Relaxed structures from a DFT study of an N vacancy near the interface of pseudomorphic Al0.25Ga0.75N on GaN(0001)

They can include metastable forms and reference structures, such as a clean host or a free molecule. Learned potentials proposed many of the starting structures, and made any amorphous part.

A periodic cell (Al20Ga140N159, charge +1), relaxed in r2SCAN:
319
Lattice="12.7344 0 0 0 11.0283 0 0 0 25.7721" pbc="T T T"
N 0 1.841 0.718
N 3.183 1.839 0.672
N 6.367 1.84 0.714
N 9.55 1.838 0.669
N 1.59 4.594 0.721
N 4.776 4.594 0.718
N 7.957 4.594 0.714
N 11.144 4.594 0.718
N 0 7.351 0.672
N 3.183 7.354 0.717
N 6.367 7.353 0.667
N 9.55 7.355 0.713
N 1.593 10.108 0.714
N 4.773 10.108 0.714
N 7.96 10.109 0.712
N 11.141 10.108 0.714
Ga 1.596 0.919 1.331
Ga 4.772 0.92 1.332
Ga 7.963 0.921 1.332
Ga 11.134 0.92 1.332
Ga 3.186 3.669 1.322
Ga 6.369 3.675 1.344
Ga 9.548 3.669 1.332
Ga 12.731 3.675 1.335
Ga 1.586 6.439 1.322
Ga 4.783 6.438 1.331
Ga 7.953 6.437 1.332
Ga 11.143 6.438 1.331
Ga 3.184 9.192 1.343
Ga 6.368 9.185 1.332
Ga 9.549 9.191 1.344
Ga 12.733 9.186 1.332
N 1.593 0.918 3.293
N 4.771 0.922 3.294
N 7.96 0.921 3.292
N 11.142 0.921 3.295
N 0.003 3.678 3.317
N 3.181 3.675 3.308
N 6.365 3.676 3.302
N 9.552 3.674 3.295
N 1.59 6.431 3.308
N 4.778 6.435 3.292
N 7.956 6.435 3.292
N 11.142 6.435 3.292
N 0 9.185 3.294
N 3.182 9.188 3.301
N 6.366 9.19 3.292
N 9.55 9.192 3.3
Ga 0.001 1.827 3.924
Ga 3.182 1.828 3.928
Ga 6.368 1.836 3.926
Ga 9.549 1.837 3.93
Ga 1.593 4.596 3.865
Ga 4.783 4.602 3.924
Ga 7.959 4.597 3.926
Ga 11.133 4.602 3.924
Ga 3.193 7.354 3.924
Ga 6.37 7.356 3.929
Ga 9.547 7.354 3.926
Ga 12.724 7.354 3.928
Ga 1.59 10.106 3.925
Ga 4.777 10.109 3.926
Ga 7.957 10.111 3.927
Ga 11.142 10.109 3.925
N 6.363 1.838 5.883
N 9.553 1.838 5.886
N 0.013 1.852 5.882
N 3.168 1.854 5.884
N 4.755 4.598 5.882
N 7.958 4.596 5.884
N 11.16 4.599 5.882
N 0.007 7.331 5.884
N 3.175 7.332 5.882
N 6.364 7.353 5.885
N 9.552 7.352 5.883
N 1.591 10.107 5.883
N 4.766 10.11 5.884
N 7.958 10.11 5.883
N 11.151 10.108 5.884
Ga 1.591 0.912 6.529
Ga 4.777 0.92 6.526
Ga 7.957 0.918 6.524
Ga 11.139 0.918 6.526
Ga 3.185 3.676 6.528
Ga 6.368 3.672 6.526
Ga 9.548 3.671 6.526
Ga 12.726 3.672 6.53
Ga 1.592 6.431 6.527
Ga 4.78 6.436 6.528
Ga 7.958 6.436 6.525
Ga 11.134 6.436 6.529
Ga 0.003 9.189 6.527
Ga 3.179 9.19 6.527
Ga 6.366 9.193 6.524
Ga 9.549 9.193 6.524
N 1.59 0.915 8.475
N 4.771 0.92 8.474
N 7.957 0.92 8.475
N 11.145 0.92 8.474
N 0.009 3.681 8.467
N 3.172 3.682 8.464
N 6.363 3.676 8.476
N 9.552 3.676 8.474
N 1.591 6.419 8.464
N 4.775 6.433 8.474
N 7.958 6.434 8.475
N 11.14 6.433 8.475
N 0 9.185 8.474
N 3.181 9.185 8.476
N 6.365 9.192 8.475
N 9.55 9.191 8.477
Ga 0.001 1.829 9.119
Ga 3.18 1.832 9.116
Ga 6.366 1.836 9.12
Ga 9.549 1.837 9.117
Ga 1.592 4.595 9.136
Ga 4.777 4.6 9.118
Ga 7.959 4.597 9.118
Ga 11.135 4.6 9.119
Ga 3.189 7.35 9.119
Ga 6.369 7.355 9.118
Ga 9.546 7.354 9.12
Ga 12.727 7.351 9.117
Ga 1.59 10.105 9.122
Ga 4.776 10.109 9.119
Ga 7.957 10.111 9.119
Ga 11.142 10.108 9.119
N -0.001 1.837 11.066
N 3.182 1.84 11.061
N 6.365 1.835 11.069
N 9.55 1.837 11.064
N 1.593 4.596 11.074
N 4.769 4.595 11.066
N 7.96 4.596 11.068
N 11.142 4.595 11.066
N 0.001 7.35 11.061
N 3.18 7.347 11.066
N 9.55 7.349 11.07
N 6.365 7.352 11.065
N 1.588 10.11 11.07
N 4.775 10.11 11.069
N 7.955 10.11 11.069
N 11.145 10.11 11.069
Ga 1.592 0.92 11.715
Ga 4.773 0.919 11.714
Ga 7.959 0.919 11.714
Ga 11.139 0.919 11.714
Ga 3.184 3.673 11.719
Ga 6.366 3.675 11.703
Ga 9.549 3.673 11.714
Ga 12.731 3.675 11.708
Ga 1.589 6.435 11.719
Ga 4.776 6.434 11.714
Ga 7.956 6.434 11.715
Ga 11.143 6.434 11.714
Ga 3.182 9.19 11.704
Ga 6.366 9.188 11.714
Ga 9.549 9.19 11.704
Ga 12.733 9.188 11.715
N 6.365 3.676 13.645
N 12.733 3.675 13.648
N 3.182 9.189 13.646
N 9.55 9.19 13.646
N 1.622 0.937 13.669
N 4.742 0.937 13.669
N 7.989 0.937 13.669
N 11.111 0.937 13.669
N 3.182 3.64 13.671
N 9.55 3.64 13.669
N 1.56 6.45 13.671
N 4.804 6.45 13.668
N 7.927 6.45 13.67
N 11.173 6.45 13.669
N -0.001 9.153 13.669
N 6.365 9.154 13.67
Ga -0.001 1.837 14.293
Al 3.183 1.837 14.279
Ga 6.366 1.838 14.29
Al 9.55 1.838 14.277
Ga 1.59 4.594 14.293
Ga 4.775 4.595 14.292
Ga 7.957 4.594 14.291
Ga 11.141 4.595 14.292
Ga 3.183 7.352 14.293
Al 6.366 7.352 14.277
Ga 9.55 7.352 14.291
Al 12.733 7.352 14.279
Ga 1.591 10.108 14.291
Ga 4.774 10.108 14.291
Ga 7.958 10.109 14.291
Ga 11.141 10.108 14.291
N 3.183 1.838 16.17
N 9.55 1.838 16.169
N -0.001 1.873 16.245
N 6.366 1.873 16.244
N 1.56 4.577 16.246
N 4.805 4.577 16.245
N 7.927 4.577 16.244
N 11.173 4.577 16.245
N -0.001 7.352 16.17
N 3.183 7.387 16.245
N 6.366 7.352 16.169
N 9.55 7.387 16.244
N 1.622 10.091 16.244
N 4.743 10.091 16.244
N 7.989 10.091 16.244
N 11.111 10.091 16.244
Al 6.366 3.676 16.847
Al 12.733 3.676 16.848
Al 3.182 9.19 16.847
Al 9.55 9.19 16.846
Ga 1.597 0.922 16.852
Ga 4.768 0.922 16.851
Ga 7.964 0.922 16.851
Ga 11.135 0.922 16.851
Ga 3.183 3.668 16.852
Ga 9.55 3.668 16.851
Ga 1.585 6.436 16.852
Ga 4.781 6.437 16.852
Ga 7.952 6.436 16.851
Ga 11.148 6.437 16.852
Ga -0.001 9.183 16.852
Ga 6.366 9.183 16.851
N -0.001 3.676 18.739
N 6.366 3.676 18.738
N 3.182 9.19 18.738
N 9.55 9.19 18.738
N 1.624 0.938 18.808
N 4.741 0.938 18.808
N 7.991 0.938 18.807
N 11.109 0.938 18.808
N 3.183 3.638 18.808
N 9.55 3.638 18.807
N 1.558 6.452 18.808
N 4.807 6.452 18.808
N 7.925 6.452 18.807
N 11.175 6.452 18.808
N -0.001 9.152 18.808
N 6.366 9.152 18.807
Ga -0.001 1.844 19.412
Al 3.183 1.838 19.411
Ga 6.367 1.844 19.411
Al 9.55 1.838 19.41
Ga 1.585 4.591 19.413
Ga 4.78 4.592 19.412
Ga 7.952 4.591 19.411
Ga 11.147 4.592 19.412
Al -0.001 7.352 19.411
Ga 3.183 7.359 19.412
Al 6.367 7.352 19.41
Ga 9.55 7.359 19.411
Ga 1.597 10.106 19.412
Ga 4.769 10.106 19.411
Ga 7.964 10.106 19.411
Ga 11.136 10.106 19.411
N 3.183 1.838 21.302
N 9.55 1.838 21.301
N 0 7.352 21.302
N 6.367 7.352 21.301
N 0 1.876 21.372
N 6.367 1.876 21.371
N 1.558 4.576 21.373
N 4.807 4.576 21.372
N 7.925 4.576 21.371
N 11.175 4.576 21.372
N 3.183 7.39 21.372
N 9.55 7.39 21.371
N 1.624 10.09 21.372
N 4.742 10.09 21.371
N 7.991 10.09 21.37
N 11.109 10.09 21.371
Ga 1.597 0.923 21.972
Ga 4.769 0.922 21.971
Ga 7.965 0.923 21.971
Ga 11.135 0.923 21.971
Al -0.001 3.676 21.974
Ga 3.183 3.668 21.972
Al 6.367 3.676 21.973
Ga 9.55 3.668 21.971
Ga 1.585 6.437 21.972
Ga 4.781 6.437 21.971
Ga 7.952 6.437 21.971
Ga 11.148 6.437 21.971
Ga -0.001 9.183 21.971
Al 3.183 9.19 21.973
Ga 6.367 9.183 21.971
Al 9.55 9.19 21.972
N 1.626 0.939 23.934
N 4.74 0.939 23.932
N 7.993 0.94 23.931
N 11.107 0.939 23.932
N 3.183 3.636 23.935
N 9.55 3.636 23.932
N -0.001 3.676 23.871
N 6.366 3.676 23.869
N 1.556 6.453 23.934
N 4.809 6.453 23.933
N 7.923 6.453 23.931
N 11.177 6.453 23.933
N -0.001 9.149 23.932
N 3.183 9.19 23.869
N 6.367 9.15 23.93
N 9.55 9.191 23.867
Ga -0.001 1.841 24.528
Al 3.184 1.837 24.538
Ga 6.367 1.842 24.528
Al 9.55 1.838 24.538
Ga 1.588 4.593 24.526
Ga 4.78 4.593 24.528
Ga 7.955 4.594 24.528
Ga 11.144 4.593 24.528
Al -0.001 7.353 24.538
Ga 3.184 7.357 24.527
Al 6.367 7.353 24.537
Ga 9.549 7.357 24.527
Ga 1.595 10.106 24.528
Ga 4.772 10.107 24.528
Ga 7.962 10.107 24.527
Ga 11.138 10.107 24.528

A periodic cell (Al20Ga140N159, charge +3), relaxed in r2SCAN:
319
Lattice="12.7344 0 0 0 11.0283 0 0 0 25.7721" pbc="T T T"
N 3.186 1.821 0.656
N 6.368 1.841 0.706
N 9.548 1.839 0.661
N 12.73 1.823 0.701
N 4.791 4.6 0.701
N 7.956 4.597 0.705
N 11.128 4.6 0.701
N 3.196 7.365 0.701
N 6.368 7.353 0.66
N 9.547 7.355 0.705
N 12.72 7.363 0.656
N 1.592 10.106 0.707
N 4.777 10.107 0.706
N 7.96 10.109 0.704
N 11.135 10.107 0.706
N 1.589 4.594 0.771
Ga 3.23 3.643 1.249
Ga 1.586 6.491 1.249
Ga 1.595 0.914 1.309
Ga 4.783 0.913 1.311
Ga 7.962 0.918 1.314
Ga 11.123 0.914 1.311
Ga 12.685 3.649 1.263
Ga 6.378 3.672 1.323
Ga 9.537 3.667 1.311
Ga 4.789 6.442 1.309
Ga 7.953 6.438 1.313
Ga 11.135 6.441 1.31
Ga 3.188 9.202 1.323
Ga 6.372 9.184 1.313
Ga 9.544 9.189 1.325
Ga 12.727 9.197 1.312
N 1.592 0.921 3.287
N 4.774 0.921 3.284
N 7.96 0.92 3.284
N 11.137 0.921 3.284
N 3.207 3.66 3.279
N 6.367 3.675 3.291
N 9.55 3.673 3.284
N 12.712 3.663 3.288
N 4.776 6.435 3.285
N 7.956 6.436 3.282
N 11.143 6.434 3.285
N 1.589 6.462 3.279
N -0.001 9.19 3.285
N 3.182 9.193 3.293
N 6.368 9.186 3.281
N 9.547 9.188 3.289
Ga 1.593 4.596 3.404
Ga 3.186 1.818 3.898
Ga 6.372 1.835 3.907
Ga 9.544 1.836 3.911
Ga 12.73 1.817 3.894
Ga 4.792 4.605 3.893
Ga 7.959 4.602 3.897
Ga 11.123 4.605 3.894
Ga 3.201 7.362 3.894
Ga 6.374 7.357 3.915
Ga 9.542 7.356 3.911
Ga 12.716 7.363 3.898
Ga 1.59 10.106 3.909
Ga 4.785 10.107 3.897
Ga 7.957 10.11 3.911
Ga 11.132 10.107 3.897
N 0.003 1.823 5.867
N 3.177 1.823 5.869
N 6.367 1.843 5.875
N 9.549 1.843 5.877
N 4.779 4.609 5.866
N 7.958 4.611 5.863
N 11.136 4.609 5.866
N 6.362 7.348 5.877
N 9.553 7.348 5.875
N 3.196 7.353 5.867
N 12.719 7.353 5.869
N 1.59 10.111 5.879
N 4.787 10.102 5.863
N 7.957 10.108 5.873
N 11.128 10.102 5.863
Ga 1.59 0.907 6.544
Ga 4.82 0.876 6.525
Ga 7.957 0.908 6.521
Ga 11.096 0.876 6.525
Ga 6.418 3.67 6.524
Ga 9.496 3.67 6.524
Ga 4.793 6.444 6.543
Ga 7.958 6.444 6.524
Ga 11.122 6.444 6.543
Ga 3.207 9.241 6.526
Ga 6.38 9.182 6.523
Ga 9.534 9.182 6.522
Ga 12.708 9.241 6.526
Ga 3.511 3.486 6.647
Ga 12.404 3.485 6.648
Ga 1.591 6.811 6.647
N 1.59 0.914 8.479
N 4.772 0.92 8.467
N 7.957 0.921 8.468
N 11.143 0.92 8.467
N 3.187 3.672 8.479
N 6.363 3.678 8.469
N 9.551 3.678 8.467
N 12.727 3.671 8.482
N 1.59 6.438 8.48
N 4.776 6.434 8.478
N 7.957 6.433 8.47
N 11.138 6.434 8.478
N 3.183 9.186 8.47
N 6.366 9.192 8.469
N 9.549 9.191 8.471
N 12.732 9.187 8.468
Ga 6.371 1.835 9.13
Ga 9.543 1.836 9.128
Ga 1.591 4.594 9.121
Ga 7.958 4.602 9.133
Ga 6.378 7.361 9.13
Ga 9.537 7.359 9.132
Ga 1.589 10.098 9.137
Ga 4.785 10.107 9.133
Ga 7.956 10.113 9.126
Ga 11.132 10.107 9.133
Ga -0.001 1.799 9.159
Ga 3.181 1.801 9.156
Ga 4.803 4.617 9.158
Ga 11.109 4.617 9.159
Ga 3.216 7.364 9.159
Ga 12.698 7.365 9.156
N 1.593 4.596 11.048
N -0.001 1.834 11.08
N 3.182 1.837 11.075
N 6.365 1.836 11.069
N 9.55 1.839 11.063
N 4.771 4.597 11.079
N 7.96 4.596 11.07
N 11.139 4.597 11.08
N 3.183 7.349 11.08
N 9.55 7.349 11.071
N 6.366 7.352 11.066
N 12.733 7.352 11.075
N 1.588 10.109 11.072
N 4.775 10.111 11.07
N 7.955 10.111 11.068
N 11.145 10.111 11.07
Ga 1.592 0.915 11.739
Ga 4.779 0.918 11.733
Ga 7.959 0.918 11.726
Ga 11.133 0.917 11.733
Ga 3.182 3.675 11.732
Ga 6.37 3.672 11.722
Ga 9.544 3.67 11.733
Ga 12.733 3.676 11.721
Ga 1.589 6.433 11.732
Ga 4.782 6.437 11.739
Ga 7.956 6.434 11.729
Ga 11.136 6.437 11.739
Ga 3.183 9.195 11.724
Ga 6.368 9.189 11.728
Ga 9.546 9.191 11.716
Ga 12.731 9.193 11.736
N 0 3.677 13.649
N 9.549 9.19 13.649
N 1.621 0.936 13.677
N 4.743 0.937 13.674
N 7.988 0.938 13.671
N 11.11 0.937 13.675
N 3.18 3.641 13.671
N 9.549 3.64 13.674
N 6.365 3.676 13.652
N 1.559 6.448 13.672
N 4.805 6.451 13.677
N 7.926 6.451 13.673
N 11.172 6.451 13.677
N -0.001 9.154 13.676
N 3.181 9.19 13.653
N 6.365 9.155 13.672
Al 3.183 1.838 14.291
Ga 6.367 1.838 14.304
Al 9.548 1.838 14.289
Ga 12.732 1.839 14.305
Ga 1.59 4.594 14.308
Ga 4.775 4.594 14.305
Ga 7.957 4.596 14.304
Ga 11.141 4.594 14.305
Ga 3.182 7.352 14.306
Al 6.367 7.353 14.29
Ga 9.548 7.354 14.304
Al 12.733 7.352 14.291
Ga 1.591 10.108 14.308
Ga 4.775 10.108 14.305
Ga 7.958 10.11 14.301
Ga 11.139 10.108 14.305
N 3.182 1.839 16.175
N 9.55 1.838 16.174
N -0.001 1.875 16.25
N 6.366 1.873 16.249
N 4.804 4.577 16.25
N 7.927 4.577 16.249
N 11.173 4.577 16.25
N 0 7.351 16.175
N 6.365 7.352 16.175
N 9.55 7.388 16.249
N 4.743 10.091 16.25
N 7.988 10.091 16.247
N 11.111 10.091 16.25
N 1.56 4.577 16.251
N 3.181 7.387 16.25
N 1.621 10.092 16.252
Ga 1.597 0.924 16.86
Ga 4.768 0.923 16.858
Ga 7.964 0.922 16.857
Ga 11.135 0.923 16.858
Ga 3.182 3.669 16.861
Al 6.365 3.676 16.854
Ga 9.549 3.668 16.858
Al 12.733 3.676 16.856
Ga 1.584 6.437 16.861
Ga 4.78 6.437 16.859
Ga 7.951 6.437 16.858
Ga 11.148 6.437 16.859
Al 3.182 9.19 16.855
Ga 6.366 9.183 16.857
Al 9.549 9.19 16.852
Ga 12.732 9.182 16.859
N -0.001 3.676 18.745
N 6.365 3.676 18.742
N 3.182 9.189 18.743
N 9.549 9.19 18.74
N 1.623 0.939 18.813
N 4.74 0.938 18.811
N 7.99 0.938 18.809
N 11.109 0.938 18.811
N 3.181 3.639 18.814
N 9.55 3.638 18.811
N 1.558 6.451 18.814
N 4.806 6.452 18.812
N 7.925 6.452 18.809
N 11.175 6.452 18.812
N 6.366 9.152 18.809
N 12.733 9.151 18.812
Al 3.183 1.838 19.413
Ga 6.366 1.844 19.41
Al 9.549 1.838 19.409
Ga 12.732 1.845 19.413
Ga 1.585 4.591 19.416
Ga 4.78 4.591 19.413
Ga 7.952 4.592 19.409
Ga 11.147 4.591 19.413
Al -0.001 7.352 19.413
Ga 3.182 7.358 19.413
Al 6.366 7.353 19.409
Ga 9.549 7.359 19.409
Ga 1.596 10.106 19.41
Ga 4.769 10.106 19.41
Ga 7.963 10.106 19.41
Ga 11.135 10.106 19.41
N 3.183 1.84 21.306
N 9.549 1.838 21.3
N 0 7.352 21.306
N 6.367 7.353 21.3
N 6.367 1.875 21.369
N 12.733 1.877 21.376
N 1.558 4.576 21.381
N 4.806 4.575 21.376
N 7.925 4.577 21.369
N 11.175 4.575 21.376
N 3.181 7.389 21.376
N 9.549 7.39 21.369
N 1.623 10.091 21.37
N 4.742 10.09 21.37
N 7.99 10.09 21.369
N 11.108 10.09 21.37
Ga 1.597 0.921 21.96
Ga 4.771 0.921 21.96
Ga 7.964 0.922 21.962
Ga 11.132 0.921 21.96
Ga 3.182 3.669 21.967
Al 6.368 3.675 21.963
Ga 9.547 3.668 21.96
Al 12.733 3.676 21.971
Ga 1.584 6.437 21.968
Ga 4.783 6.438 21.959
Ga 7.952 6.437 21.961
Ga 11.145 6.438 21.96
Al 3.183 9.192 21.963
Ga 6.367 9.183 21.962
Al 9.548 9.19 21.964
Ga 12.732 9.186 21.96
N 1.625 0.936 23.927
N 4.743 0.938 23.926
N 7.992 0.939 23.926
N 11.104 0.938 23.926
N 3.181 3.637 23.946
N 9.547 3.635 23.926
N 0 3.677 23.881
N 6.369 3.674 23.862
N 1.556 6.452 23.946
N 4.812 6.455 23.926
N 7.923 6.453 23.926
N 11.173 6.455 23.926
N 3.183 9.194 23.863
N 6.367 9.15 23.926
N 9.548 9.19 23.863
N 12.732 9.153 23.926
Al 3.185 1.827 24.514
Ga 6.369 1.841 24.511
Al 9.547 1.837 24.522
Ga 12.73 1.83 24.501
Ga 1.588 4.593 24.516
Ga 4.789 4.598 24.501
Ga 7.955 4.595 24.511
Ga 11.133 4.598 24.5
Ga 3.193 7.363 24.501
Al 6.37 7.355 24.522
Ga 9.546 7.358 24.511
Al 12.724 7.359 24.514
Ga 1.593 10.105 24.51
Ga 4.776 10.107 24.511
Ga 7.961 10.108 24.512
Ga 11.134 10.107 24.511

A periodic cell (Al20Ga140N159, charge +3), relaxed in HSE06:
319
Lattice="12.7344 0 0 0 11.0283 0 0 0 25.7721" pbc="T T T"
N 3.187 1.82 0.656
N 6.368 1.842 0.706
N 9.548 1.839 0.662
N 12.729 1.822 0.7
N 4.793 4.601 0.699
N 7.956 4.597 0.705
N 11.127 4.601 0.699
N 3.197 7.367 0.7
N 6.368 7.353 0.661
N 9.547 7.356 0.705
N 12.719 7.365 0.656
N 1.593 10.107 0.708
N 4.778 10.107 0.706
N 7.96 10.109 0.704
N 11.134 10.107 0.706
N 1.589 4.595 0.782
Ga 3.236 3.641 1.244
Ga 1.586 6.497 1.245
Ga 1.595 0.914 1.307
Ga 4.784 0.913 1.309
Ga 7.962 0.919 1.312
Ga 11.123 0.913 1.309
Ga 12.68 3.646 1.26
Ga 6.379 3.673 1.322
Ga 9.537 3.668 1.309
Ga 4.789 6.442 1.307
Ga 7.954 6.438 1.311
Ga 11.135 6.442 1.308
Ga 3.189 9.203 1.323
Ga 6.372 9.184 1.311
Ga 9.544 9.189 1.324
Ga 12.726 9.198 1.31
N 1.593 0.922 3.287
N 4.774 0.921 3.284
N 7.96 0.92 3.284
N 11.138 0.922 3.284
N 3.207 3.66 3.275
N 6.367 3.676 3.291
N 9.55 3.674 3.284
N 12.712 3.664 3.285
N 4.776 6.435 3.285
N 7.956 6.436 3.282
N 11.144 6.435 3.286
N 1.589 6.463 3.275
N -0.001 9.191 3.286
N 3.182 9.193 3.293
N 6.369 9.186 3.281
N 9.547 9.188 3.289
Ga 1.593 4.597 3.367
Ga 3.186 1.82 3.896
Ga 6.372 1.836 3.906
Ga 9.544 1.837 3.91
Ga 12.73 1.819 3.893
Ga 4.791 4.605 3.892
Ga 7.959 4.602 3.896
Ga 11.124 4.605 3.892
Ga 3.2 7.362 3.892
Ga 6.373 7.357 3.914
Ga 9.543 7.356 3.91
Ga 12.717 7.362 3.896
Ga 1.59 10.107 3.908
Ga 4.786 10.107 3.896
Ga 7.957 10.11 3.91
Ga 11.132 10.108 3.896
N 0.002 1.823 5.869
N 3.179 1.824 5.87
N 6.366 1.844 5.876
N 9.549 1.844 5.878
N 4.778 4.608 5.867
N 7.958 4.612 5.863
N 11.137 4.608 5.868
N 6.362 7.348 5.878
N 9.554 7.348 5.876
N 3.195 7.354 5.868
N 12.72 7.354 5.87
N 1.59 10.112 5.88
N 4.79 10.102 5.864
N 7.957 10.109 5.874
N 11.127 10.102 5.863
Ga 1.59 0.908 6.545
Ga 4.821 0.874 6.524
Ga 7.957 0.909 6.521
Ga 11.095 0.874 6.524
Ga 6.421 3.672 6.523
Ga 9.495 3.673 6.523
Ga 4.792 6.444 6.544
Ga 7.958 6.445 6.524
Ga 11.123 6.444 6.544
Ga 3.21 9.243 6.525
Ga 6.381 9.182 6.522
Ga 9.534 9.182 6.522
Ga 12.706 9.243 6.525
Ga 3.527 3.477 6.655
Ga 12.388 3.476 6.656
Ga 1.591 6.831 6.656
N 1.59 0.915 8.481
N 4.771 0.921 8.467
N 7.957 0.922 8.469
N 11.144 0.921 8.467
N 3.187 3.672 8.481
N 6.362 3.679 8.469
N 9.552 3.679 8.467
N 12.727 3.672 8.484
N 1.59 6.439 8.482
N 4.775 6.434 8.48
N 7.958 6.433 8.471
N 11.139 6.434 8.48
N 3.183 9.187 8.471
N 6.366 9.192 8.47
N 9.549 9.192 8.472
N 12.732 9.187 8.469
Ga 6.371 1.836 9.131
Ga 9.544 1.837 9.128
Ga 1.591 4.595 9.124
Ga 7.959 4.602 9.134
Ga 6.378 7.361 9.13
Ga 9.537 7.359 9.133
Ga 1.589 10.099 9.138
Ga 4.785 10.107 9.134
Ga 7.957 10.113 9.127
Ga 11.132 10.107 9.134
Ga 0 1.799 9.162
Ga 3.181 1.801 9.159
Ga 4.803 4.617 9.161
Ga 11.109 4.617 9.162
Ga 3.217 7.365 9.162
Ga 12.698 7.366 9.159
N -0.001 1.835 11.083
N 3.182 1.838 11.078
N 6.365 1.837 11.07
N 9.551 1.839 11.065
N 1.593 4.597 11.051
N 4.771 4.598 11.083
N 7.96 4.596 11.072
N 11.139 4.598 11.083
N 3.183 7.35 11.083
N 9.55 7.35 11.073
N 6.366 7.353 11.068
N 12.733 7.352 11.078
N 1.588 10.11 11.074
N 4.775 10.111 11.072
N 7.955 10.112 11.07
N 11.145 10.111 11.072
Ga 1.592 0.915 11.742
Ga 4.779 0.918 11.735
Ga 7.96 0.919 11.727
Ga 11.132 0.918 11.735
Ga 3.182 3.675 11.735
Ga 6.371 3.672 11.723
Ga 9.544 3.67 11.735
Ga 12.733 3.677 11.723
Ga 1.588 6.434 11.735
Ga 4.783 6.438 11.741
Ga 7.956 6.435 11.731
Ga 11.136 6.438 11.741
Ga 3.184 9.196 11.726
Ga 6.368 9.189 11.729
Ga 9.547 9.192 11.717
Ga 12.732 9.193 11.738
N 1.62 0.936 13.681
N 4.744 0.937 13.677
N 7.988 0.938 13.673
N 11.111 0.937 13.678
N 3.18 3.643 13.674
N 9.549 3.642 13.677
N 0.001 3.678 13.652
N 6.365 3.676 13.654
N 1.56 6.448 13.675
N 4.804 6.451 13.68
N 7.928 6.451 13.676
N 11.171 6.451 13.68
N -0.001 9.156 13.679
N 3.182 9.191 13.656
N 6.365 9.156 13.675
N 9.55 9.191 13.651
Al 3.183 1.838 14.293
Ga 6.367 1.84 14.307
Al 9.548 1.838 14.291
Ga 12.732 1.841 14.308
Ga 1.589 4.594 14.311
Ga 4.776 4.594 14.308
Ga 7.956 4.595 14.307
Ga 11.142 4.594 14.308
Ga 3.182 7.354 14.309
Al 6.367 7.354 14.291
Ga 9.548 7.356 14.307
Al 12.733 7.352 14.293
Ga 1.592 10.108 14.311
Ga 4.774 10.108 14.307
Ga 7.959 10.109 14.303
Ga 11.138 10.108 14.307
N 3.182 1.84 16.178
N 9.55 1.838 16.177
N 0 7.352 16.178
N 6.366 7.353 16.177
N 7.988 10.092 16.25
N -0.001 1.874 16.253
N 6.366 1.873 16.252
N 1.56 4.578 16.255
N 4.803 4.578 16.253
N 7.928 4.578 16.252
N 11.172 4.578 16.253
N 3.182 7.387 16.253
N 9.55 7.387 16.252
N 1.621 10.093 16.255
N 4.744 10.092 16.253
N 11.111 10.092 16.253
Ga 1.598 0.925 16.862
Ga 4.767 0.924 16.86
Ga 7.965 0.923 16.858
Ga 11.134 0.924 16.86
Ga 3.182 3.668 16.863
Al 6.366 3.676 16.855
Ga 9.55 3.668 16.86
Al 12.733 3.677 16.858
Ga 1.583 6.438 16.863
Ga 4.782 6.438 16.861
Ga 7.95 6.438 16.859
Ga 11.149 6.438 16.861
Al 3.183 9.19 16.857
Ga 6.367 9.182 16.859
Al 9.549 9.191 16.854
Ga 12.732 9.181 16.861
N -0.001 3.677 18.748
N 6.365 3.677 18.744
N 3.182 9.19 18.746
N 9.549 9.191 18.743
N 1.623 0.939 18.816
N 4.741 0.939 18.813
N 7.99 0.938 18.811
N 11.11 0.938 18.813
N 3.181 3.64 18.817
N 9.55 3.64 18.813
N 1.558 6.451 18.817
N 4.806 6.452 18.815
N 7.925 6.452 18.811
N 11.174 6.452 18.815
N 6.366 9.154 18.811
N 12.733 9.152 18.814
Al 3.183 1.839 19.414
Ga 6.367 1.846 19.41
Al 9.549 1.838 19.41
Ga 12.733 1.847 19.415
Ga 1.584 4.591 19.417
Ga 4.781 4.591 19.414
Ga 7.951 4.592 19.41
Ga 11.148 4.591 19.414
Al -0.001 7.352 19.414
Ga 3.182 7.36 19.414
Al 6.367 7.353 19.41
Ga 9.549 7.361 19.41
Ga 1.597 10.105 19.411
Ga 4.768 10.106 19.41
Ga 7.964 10.106 19.41
Ga 11.134 10.105 19.41
N 3.183 1.84 21.308
N 9.549 1.838 21.301
N 0.001 7.352 21.308
N 6.367 7.353 21.301
N 6.367 1.875 21.37
N 12.733 1.877 21.378
N 1.559 4.577 21.383
N 4.805 4.576 21.377
N 7.926 4.577 21.37
N 11.175 4.576 21.378
N 3.181 7.389 21.378
N 9.549 7.39 21.37
N 1.623 10.091 21.372
N 4.743 10.091 21.371
N 7.99 10.091 21.371
N 11.109 10.091 21.371
Ga 1.598 0.922 21.959
Ga 4.77 0.922 21.96
Ga 7.965 0.923 21.962
Ga 11.131 0.922 21.96
Ga 3.183 3.668 21.968
Al 6.368 3.675 21.963
Ga 9.547 3.667 21.959
Al 12.733 3.677 21.972
Ga 1.583 6.438 21.968
Ga 4.784 6.439 21.959
Ga 7.951 6.438 21.961
Ga 11.146 6.439 21.959
Al 3.183 9.193 21.963
Ga 6.367 9.183 21.961
Al 9.548 9.191 21.964
Ga 12.732 9.185 21.96
N 1.625 0.936 23.927
N 4.744 0.938 23.926
N 7.992 0.939 23.927
N 11.104 0.938 23.926
N 3.181 3.638 23.948
N 9.547 3.636 23.926
N 0.001 3.678 23.884
N 6.369 3.675 23.863
N 1.557 6.452 23.949
N 4.812 6.455 23.926
N 7.924 6.453 23.927
N 11.172 6.455 23.926
N 3.184 9.194 23.864
N 6.367 9.152 23.927
N 9.548 9.191 23.864
N 12.732 9.154 23.927
Al 3.185 1.827 24.513
Ga 6.369 1.842 24.51
Al 9.547 1.838 24.522
Ga 12.73 1.83 24.499
Ga 1.587 4.593 24.516
Ga 4.791 4.599 24.499
Ga 7.954 4.595 24.509
Ga 11.133 4.599 24.499
Ga 3.194 7.364 24.5
Al 6.37 7.355 24.522
Ga 9.545 7.36 24.51
Al 12.723 7.36 24.513
Ga 1.594 10.105 24.509
Ga 4.775 10.107 24.51
Ga 7.962 10.108 24.511
Ga 11.133 10.107 24.51
